Relaxed structures from a DFT study of CH2C(CH2)N adsorbed on Ni/Si-terminated NiSi(111) precovered with 13.0 Si per nm²

They can include metastable forms and reference structures, such as a clean host or a free molecule. Learned potentials proposed many of the starting structures, and made any amorphous part.

A slab (C3H4NNi42Si63), relaxed in rev-vdW-DF2 with the first 51 atoms held:
113
Lattice="12.2077 0 0 -3.6401 9.4845 0 0 0 27.5" pbc="T T F"
Si 10.925 0.632 6
Si 5.643 3.794 6
Si 0.36 6.955 6
Ni 10.224 2.833 6.214
Ni 4.942 5.995 6.214
Ni -0.341 9.156 6.214
Si 5.426 0.475 6.349
Si 0.144 3.637 6.349
Si 7.069 6.798 6.349
Si 1.746 1.488 6.425
Si 8.671 4.65 6.425
Si 3.389 7.811 6.425
Ni 3.874 2.291 6.56
Ni -1.409 5.453 6.56
Ni 5.516 8.614 6.56
Si 8.455 1.331 6.774
Si 3.172 4.492 6.774
Si -2.11 7.654 6.774
Ni 6.365 2.25 7.511
Ni 1.083 5.412 7.511
Ni 8.008 8.573 7.511
Ni -0.119 1.743 7.78
Ni 6.806 4.905 7.78
Ni 1.523 8.066 7.78
Si 9.998 2.662 8.517
Si 4.716 5.824 8.517
Si -0.567 8.985 8.517
Ni 2.372 1.702 8.731
Ni 9.297 4.863 8.731
Ni 4.015 8.025 8.731
Si 6.102 0.357 8.942
Si 4.499 2.505 8.866
Si 0.82 3.518 8.942
Si -0.783 5.667 8.866
Si 7.745 6.68 8.942
Si 6.142 8.828 8.866
Ni 8.229 1.16 9.077
Ni 2.947 4.321 9.077
Ni -2.336 7.483 9.077
Si 0.603 0.2 9.291
Si 7.528 3.361 9.291
Si 2.246 6.522 9.291
Ni 10.721 1.119 10.028
Ni 5.438 4.28 10.028
Ni 0.156 7.441 10.028
Ni 4.236 0.612 10.296
Ni -1.046 3.773 10.296
Ni 5.879 6.934 10.296
Si 2.147 1.531 11.033
Si 9.072 4.692 11.033
Si 3.789 7.854 11.033
Ni 6.683 0.577 11.314
Ni 1.401 3.731 11.278
Si 3.552 4.492 11.343
Ni 8.328 6.9 11.263
Si 8.83 1.346 11.356
Si -1.726 7.66 11.353
Si 5.191 2.386 11.481
Si -0.099 5.55 11.486
Si 6.792 8.709 11.482
Ni 2.024 6.318 11.639
Ni -3.283 9.475 11.61
Ni 7.306 3.179 11.652
Si -0.305 2.218 11.786
Si 6.626 5.387 11.76
Si 1.345 8.537 11.783
Ni 9.797 3.115 12.519
Ni 4.514 6.259 12.498
Ni -0.78 9.43 12.521
Ni 3.303 2.595 12.767
Ni -1.98 5.779 12.778
Ni 4.917 8.94 12.798
Si 1.297 3.37 13.678
Si 8.204 6.569 13.655
Si 6.585 0.207 13.842
Si 1.029 0.207 13.865
Si 9.482 1.191 13.885
Ni 5.794 2.485 13.936
Si 4.229 4.325 13.853
Si -1.04 7.489 13.894
Ni 7.386 8.811 13.932
Ni -0.54 1.893 14.049
Si 8.093 3.426 14.044
Ni 6.395 5.065 13.999
Ni 0.539 5.632 13.953
Si 2.804 6.527 14.023
Ni 1.111 8.204 14.024
Si 3.919 0.999 14.296
Si -1.37 4.187 14.303
Si 5.52 7.32 14.3
Si 7.594 5.457 15.93
Si 8.09 7.803 15.912
Si 6.476 1.624 15.975
Si 0.667 2.245 15.967
Si 5.676 3.927 16.044
Si 1.149 4.591 15.953
Si 2.293 8.443 15.99
Si 10.922 0.694 16.074
Si 8.809 1.881 16.093
Si 3.501 4.957 16.064
Si 0.357 6.938 16.067
Si -1.766 8.149 16.083
Si 2.598 0.912 16.29
Si 9.518 4.122 16.294
Si 4.219 7.176 16.303
N 5.67 0.418 16.957
H 3.894 2.421 17.744
C 3.578 1.369 17.882
C 4.763 0.469 18.051
H 2.921 1.33 18.764
C 1.282 9.133 19.105
H 2.148 8.474 19.18
H 0.547 9.108 19.908

A slab (C3H4NNi42Si63), relaxed in rev-vdW-DF2 with the first 51 atoms held:
113
Lattice="12.2077 0 0 -3.6401 9.4845 0 0 0 27.5" pbc="T T F"
Si 10.925 0.632 6
Si 5.643 3.794 6
Si 0.36 6.955 6
Ni 10.224 2.833 6.214
Ni 4.942 5.995 6.214
Ni -0.341 9.156 6.214
Si 5.426 0.475 6.349
Si 0.144 3.637 6.349
Si 7.069 6.798 6.349
Si 1.746 1.488 6.425
Si 8.671 4.65 6.425
Si 3.389 7.811 6.425
Ni 3.874 2.291 6.56
Ni -1.409 5.453 6.56
Ni 5.516 8.614 6.56
Si 8.455 1.331 6.774
Si 3.172 4.492 6.774
Si -2.11 7.654 6.774
Ni 6.365 2.25 7.511
Ni 1.083 5.412 7.511
Ni 8.008 8.573 7.511
Ni -0.119 1.743 7.78
Ni 6.806 4.905 7.78
Ni 1.523 8.066 7.78
Si 9.998 2.662 8.517
Si 4.716 5.824 8.517
Si -0.567 8.985 8.517
Ni 2.372 1.702 8.731
Ni 9.297 4.863 8.731
Ni 4.015 8.025 8.731
Si 6.102 0.357 8.942
Si 4.499 2.505 8.866
Si 0.82 3.518 8.942
Si -0.783 5.667 8.866
Si 7.745 6.68 8.942
Si 6.142 8.828 8.866
Ni 8.229 1.16 9.077
Ni 2.947 4.321 9.077
Ni -2.336 7.483 9.077
Si 0.603 0.2 9.291
Si 7.528 3.361 9.291
Si 2.246 6.522 9.291
Ni 10.721 1.119 10.028
Ni 5.438 4.28 10.028
Ni 0.156 7.441 10.028
Ni 4.236 0.612 10.296
Ni -1.046 3.773 10.296
Ni 5.879 6.934 10.296
Si 2.147 1.531 11.033
Si 9.072 4.692 11.033
Si 3.789 7.854 11.033
Ni 6.695 0.574 11.268
Ni 1.4 3.731 11.303
Si 3.553 4.502 11.348
Ni 8.336 6.895 11.252
Si 8.837 1.343 11.357
Si -1.726 7.667 11.355
Si 5.182 2.389 11.507
Si -0.103 5.547 11.498
Si 6.808 8.703 11.476
Ni -3.274 9.476 11.62
Ni 7.301 3.167 11.659
Ni 2.014 6.344 11.651
Si -0.324 2.219 11.81
Si 6.618 5.384 11.753
Si 1.328 8.555 11.768
Ni 9.767 3.111 12.534
Ni 4.506 6.282 12.478
Ni -0.795 9.448 12.546
Ni 3.302 2.604 12.806
Ni -1.993 5.773 12.798
Ni 4.936 8.915 12.783
Si 6.541 0.208 13.632
Si 8.181 6.583 13.648
Si 1.276 3.361 13.697
Si 1.001 0.203 13.903
Si 9.434 1.19 13.913
Si 4.131 4.388 13.881
Si -1.073 7.505 13.885
Ni 7.351 8.823 13.929
Ni 5.803 2.511 13.994
Ni 6.352 5.104 13.975
Ni 0.486 5.647 13.965
Ni 1.082 8.219 13.995
Ni -0.569 1.903 14.096
Si 8.043 3.441 14.06
Si 2.774 6.466 14.059
Si -1.403 4.173 14.329
Si 5.505 7.309 14.32
Si 3.908 1.018 14.353
Si 1.225 4.629 15.885
Si 8.01 7.861 15.929
Si 2.209 8.622 15.936
Si 6.288 1.444 15.977
Si 0.603 2.321 16.048
Si 5.564 4.172 15.973
Si 7.516 5.52 15.97
Si 0.314 7.021 16.042
Si 10.861 0.729 16.105
Si 8.665 1.807 16.111
Si -1.847 8.213 16.055
Si 9.359 4.064 16.231
Si 4.039 7.213 16.212
Si 2.531 0.956 16.318
Si 3.459 4.979 16.635
N 5.433 2.637 17.056
C 4.324 2.576 17.803
H 4.247 0.44 18.045
C 3.585 1.316 17.972
C 3.724 3.856 18.264
H 2.89 1.343 18.822
H 2.807 3.703 18.847
H 4.451 4.44 18.852

A slab (C3H4NNi42Si63), relaxed in rev-vdW-DF2 with the first 51 atoms held:
113
Lattice="12.2077 0 0 -3.6401 9.4845 0 0 0 27.5" pbc="T T F"
Si 10.925 0.632 6
Si 5.643 3.794 6
Si 0.36 6.955 6
Ni 10.224 2.833 6.214
Ni 4.942 5.995 6.214
Ni -0.341 9.156 6.214
Si 5.426 0.475 6.349
Si 0.144 3.637 6.349
Si 7.069 6.798 6.349
Si 1.746 1.488 6.425
Si 8.671 4.65 6.425
Si 3.389 7.811 6.425
Ni 3.874 2.291 6.56
Ni -1.409 5.453 6.56
Ni 5.516 8.614 6.56
Si 8.455 1.331 6.774
Si 3.172 4.492 6.774
Si -2.11 7.654 6.774
Ni 6.365 2.25 7.511
Ni 1.083 5.412 7.511
Ni 8.008 8.573 7.511
Ni -0.119 1.743 7.78
Ni 6.806 4.905 7.78
Ni 1.523 8.066 7.78
Si 9.998 2.662 8.517
Si 4.716 5.824 8.517
Si -0.567 8.985 8.517
Ni 2.372 1.702 8.731
Ni 9.297 4.863 8.731
Ni 4.015 8.025 8.731
Si 6.102 0.357 8.942
Si 4.499 2.505 8.866
Si 0.82 3.518 8.942
Si -0.783 5.667 8.866
Si 7.745 6.68 8.942
Si 6.142 8.828 8.866
Ni 8.229 1.16 9.077
Ni 2.947 4.321 9.077
Ni -2.336 7.483 9.077
Si 0.603 0.2 9.291
Si 7.528 3.361 9.291
Si 2.246 6.522 9.291
Ni 10.721 1.119 10.028
Ni 5.438 4.28 10.028
Ni 0.156 7.441 10.028
Ni 4.236 0.612 10.296
Ni -1.046 3.773 10.296
Ni 5.879 6.934 10.296
Si 2.147 1.531 11.033
Si 9.072 4.692 11.033
Si 3.789 7.854 11.033
Ni 6.682 0.576 11.311
Ni 1.407 3.73 11.282
Si 3.555 4.494 11.349
Ni 8.323 6.898 11.266
Si -1.729 7.659 11.346
Si 8.832 1.347 11.36
Si 5.177 2.384 11.484
Si -0.09 5.545 11.484
Si 6.787 8.709 11.483
Ni 7.298 3.167 11.624
Ni 2.025 6.326 11.649
Ni -3.282 9.472 11.611
Si -0.303 2.219 11.788
Si 6.62 5.383 11.765
Si 1.342 8.541 11.789
Ni 9.805 3.125 12.518
Ni 4.505 6.26 12.507
Ni -0.778 9.435 12.52
Ni 3.294 2.604 12.78
Ni -1.976 5.76 12.767
Ni 4.911 8.948 12.809
Si 1.291 3.378 13.686
Si 8.204 6.554 13.656
Si 6.576 0.202 13.84
Si -1.036 7.474 13.844
Si 1.026 0.188 13.858
Si 9.508 1.201 13.874
Ni 5.765 2.493 13.904
Si 4.204 4.339 13.888
Ni 7.375 8.805 13.929
Si 8.032 3.404 13.95
Ni 6.377 5.067 14
Ni 0.542 5.641 13.972
Si 2.785 6.553 14.047
Ni 1.09 8.238 14.045
Ni -0.514 1.887 14.053
Si 3.896 1.01 14.321
Si -1.388 4.192 14.333
Si 5.508 7.328 14.313
Si 6.604 1.611 15.891
Si 7.665 5.383 15.893
Si 7.974 7.758 15.93
Si 0.678 2.24 15.991
Si 5.709 3.897 16.033
Si 1.165 4.587 15.959
Si -1.896 8.125 15.957
Si 10.916 0.705 16.071
Si 8.885 2.003 16.063
Si 3.524 4.904 16.134
Si 0.263 6.931 16.07
Si 2.12 8.505 16.089
Si 4.05 7.182 16.199
Si 2.568 0.826 16.32
Si 9.672 4.206 16.454
N 5.693 0.555 16.971
C 3.455 0.73 18.04
C 4.904 1.104 18.014
H -0.289 9.153 18.333
H 2.914 1.325 18.79
C 5.435 1.997 18.873
H 6.498 2.239 18.857
H 4.812 2.491 19.616

A slab (C3H4NNi42Si63), relaxed in rev-vdW-DF2 with the first 51 atoms held:
113
Lattice="12.2077 0 0 -3.6401 9.4845 0 0 0 27.5" pbc="T T F"
Si 10.925 0.632 6
Si 5.643 3.794 6
Si 0.36 6.955 6
Ni 10.224 2.833 6.214
Ni 4.942 5.995 6.214
Ni -0.341 9.156 6.214
Si 5.426 0.475 6.349
Si 0.144 3.637 6.349
Si 7.069 6.798 6.349
Si 1.746 1.488 6.425
Si 8.671 4.65 6.425
Si 3.389 7.811 6.425
Ni 3.874 2.291 6.56
Ni -1.409 5.453 6.56
Ni 5.516 8.614 6.56
Si 8.455 1.331 6.774
Si 3.172 4.492 6.774
Si -2.11 7.654 6.774
Ni 6.365 2.25 7.511
Ni 1.083 5.412 7.511
Ni 8.008 8.573 7.511
Ni -0.119 1.743 7.78
Ni 6.806 4.905 7.78
Ni 1.523 8.066 7.78
Si 9.998 2.662 8.517
Si 4.716 5.824 8.517
Si -0.567 8.985 8.517
Ni 2.372 1.702 8.731
Ni 9.297 4.863 8.731
Ni 4.015 8.025 8.731
Si 6.102 0.357 8.942
Si 4.499 2.505 8.866
Si 0.82 3.518 8.942
Si -0.783 5.667 8.866
Si 7.745 6.68 8.942
Si 6.142 8.828 8.866
Ni 8.229 1.16 9.077
Ni 2.947 4.321 9.077
Ni -2.336 7.483 9.077
Si 0.603 0.2 9.291
Si 7.528 3.361 9.291
Si 2.246 6.522 9.291
Ni 10.721 1.119 10.028
Ni 5.438 4.28 10.028
Ni 0.156 7.441 10.028
Ni 4.236 0.612 10.296
Ni -1.046 3.773 10.296
Ni 5.879 6.934 10.296
Si 2.147 1.531 11.033
Si 9.072 4.692 11.033
Si 3.789 7.854 11.033
Ni 6.695 0.567 11.241
Ni 1.406 3.738 11.272
Ni 8.342 6.903 11.255
Si 8.832 1.337 11.354
Si 3.563 4.492 11.371
Si -1.72 7.683 11.354
Si 5.192 2.378 11.517
Si -0.103 5.555 11.489
Si 6.806 8.706 11.483
Ni 0.365 0.007 11.643
Ni 7.305 3.165 11.647
Ni 2.023 6.324 11.626
Si -0.301 2.226 11.76
Si 6.627 5.387 11.765
Si 1.331 8.548 11.767
Ni 9.785 3.11 12.515
Ni 4.481 6.263 12.547
Ni -0.777 9.456 12.551
Ni 3.308 2.615 12.796
Ni -1.98 5.789 12.794
Ni 4.925 8.917 12.797
Si 6.536 0.25 13.607
Si 8.211 6.608 13.639
Si 1.277 3.418 13.663
Si 1.043 0.21 13.932
Si 9.45 1.182 13.889
Si -1.074 7.527 13.903
Ni 7.387 8.815 13.934
Ni -0.577 1.891 13.988
Si 8.098 3.457 14.019
Si 4.22 4.328 13.954
Ni 6.381 5.125 14.008
Ni 0.517 5.674 13.956
Si 2.738 6.661 13.989
Ni 1.079 8.27 14.016
Ni 5.84 2.451 14.091
Si -1.355 4.171 14.284
Si 5.529 7.332 14.336
Si 3.924 1.05 14.365
Si 0.603 2.297 15.867
Si 5.982 3.897 15.937
Si 7.713 5.492 15.915
Si 8.057 7.859 15.945
Si 0.994 4.663 15.996
Si 2.275 8.565 15.958
Si 10.921 0.724 16.065
Si 8.793 1.829 16.102
Si 3.335 4.869 16.098
Si 0.328 7.069 16.072
Si -1.803 8.254 16.11
Si 6.461 1.434 16.178
Si 4.084 7.095 16.237
Si 2.518 1.028 16.307
Si 9.554 4.072 16.277
N 4.48 3.766 16.991
C 4.406 2.632 17.706
C 5.655 1.903 17.964
C 3.137 1.967 17.992
H 2.315 2.67 18.187
H 6.422 2.543 18.426
H 5.504 0.995 18.561
H 3.215 1.238 18.807
